Relaxed structures: P21/c TaON(100) on Pca21 ZrO2(100)

1 cell of TaON(100) on 1 of ZrO2(100), with [001] along [010]; the film is strained by +1.1% and −2.1% in the plane and +0.4% along its normal. The learned potential PET-MAD placed the film on the substrate, for up to three pairs of terminations. DFT then relaxed up to 6 Å on each side of the interface, with the rest of the substrate held and the rest of the film rigid, and the same atoms of each slab alone.

The interface (16 N, 44 O, 16 Ta and 14 Zr atoms), relaxed in r2SCAN+rVV10:
90
Lattice="5.0641 0 0 0 5.0854 0 0 0 51.2" pbc="T T F"
O 0.026 3.837 6.878
O 2.509 1.144 7.06
Zr 1.216 2.555 7.827
Zr 3.831 5.036 7.983
O 2.74 3.485 8.682
O 0.097 1.267 8.939
O 0.111 3.8 9.476
O 2.765 0.863 9.805
Zr 3.851 2.543 10.424
Zr 1.19 5.065 10.712
O 2.205 3.311 11.307
O 4.886 1.264 11.726
O 4.88 3.803 12.047
O 2.175 0.709 12.518
Zr 1.179 2.551 13.054
Zr 3.885 0.008 13.378
O 2.889 3.252 13.915
O 0.195 1.272 14.442
O 0.195 3.814 14.626
O 2.889 0.709 15.154
Zr 3.885 2.551 15.69
Zr 1.179 0.008 16.014
O 2.175 3.252 16.55
O 4.869 1.272 17.078
O 4.869 3.814 17.262
O 2.175 0.709 17.79
Zr 1.179 2.551 18.326
Zr 3.885 0.008 18.65
O 2.889 3.252 19.186
O 0.203 1.261 19.706
O 0.202 3.79 19.908
O 2.903 0.722 20.395
Zr 3.884 2.563 20.965
Zr 1.182 0.011 21.275
O 2.228 3.266 21.936
O 4.946 1.367 22.329
O 4.864 3.89 22.576
O 2.232 0.683 22.896
Zr 1.219 2.475 23.628
Zr 3.891 0.119 23.891
O 3.047 2.137 24.681
O 0.444 0.973 24.825
O 0.127 3.603 25.258
O 2.667 4.514 25.389
Ta 3.458 2.896 26.456
Ta 0.932 5.053 26.494
N 4.75 1.441 27.25
N 2.22 1.457 27.231
N 2.184 3.912 27.761
N 4.714 4.052 27.75
Ta 3.453 0.395 28.516
Ta 0.92 2.499 28.523
O 1.72 1.005 29.629
O 4.25 1.886 29.637
O 0.944 3.558 30.27
O 3.476 4.426 30.27
Ta 4.27 2.953 31.384
Ta 1.741 5.026 31.386
N 0.527 1.422 32.127
N 3.059 1.485 32.127
N 0.413 4.022 32.677
N 2.946 3.96 32.676
Ta 4.262 0.414 33.418
Ta 1.735 2.488 33.42
O 2.559 1.04 34.541
O 0.024 1.869 34.539
O 1.727 3.572 35.173
O 4.252 4.406 35.169
Ta 0.011 2.953 36.291
Ta 2.547 5.026 36.293
N 1.333 1.422 37.034
N 3.865 1.485 37.033
N 1.218 4.022 37.584
N 3.752 3.96 37.583
Ta 0.003 0.414 38.325
Ta 2.54 2.488 38.327
O 3.353 1.015 39.422
O 0.82 1.887 39.422
O 2.521 3.581 40.094
O 5.053 4.408 40.094
Ta 0.822 3.001 41.211
Ta 3.353 4.983 41.214
N 2.126 1.413 41.834
N 4.658 1.49 41.836
N 2.033 4.008 42.575
N 4.565 3.98 42.575
Ta 0.81 0.534 43.175
Ta 3.341 2.366 43.177
O 4.492 1.337 44.324
O 1.959 1.567 44.323

The strained slab of P21/c TaON(100) alone (16 N, 16 O and 16 Ta atoms), relaxed in r2SCAN+rVV10:
48
Lattice="5.0641 0 0 0 5.0854 0 0 0 32" pbc="T T F"
O 4.896 3.803 6.555
O 2.364 4.191 6.555
Ta 3.421 3.085 7.686
Ta 0.888 4.909 7.686
N 4.748 1.416 8.288
N 2.216 1.493 8.288
N 2.13 3.967 9.031
N 4.662 4.026 9.031
Ta 3.44 0.452 9.652
Ta 0.908 2.456 9.653
O 1.722 1.035 10.765
O 4.254 1.874 10.764
O 0.922 3.557 11.428
O 3.454 4.438 11.428
Ta 4.255 2.958 12.529
Ta 1.727 5.031 12.531
N 0.513 1.427 13.272
N 3.045 1.491 13.271
N 0.399 4.028 13.822
N 2.932 3.965 13.821
Ta 4.247 0.419 14.563
Ta 1.721 2.494 14.565
O 2.545 1.046 15.686
O 0.01 1.874 15.684
O 1.713 3.577 16.318
O 4.238 4.412 16.314
Ta 5.061 2.958 17.436
Ta 2.533 5.031 17.438
N 1.319 1.427 18.179
N 3.851 1.491 18.178
N 1.204 4.028 18.729
N 3.737 3.965 18.728
Ta 5.053 0.419 19.47
Ta 2.526 2.494 19.472
O 3.339 1.021 20.567
O 0.806 1.893 20.567
O 2.507 3.587 21.239
O 5.039 4.413 21.238
Ta 0.808 3.007 22.356
Ta 3.339 4.989 22.358
N 2.112 1.419 22.979
N 4.644 1.495 22.98
N 2.019 4.013 23.719
N 4.551 3.985 23.72
Ta 0.796 0.539 24.32
Ta 3.327 2.372 24.322
O 4.478 1.343 25.468
O 1.945 1.573 25.468
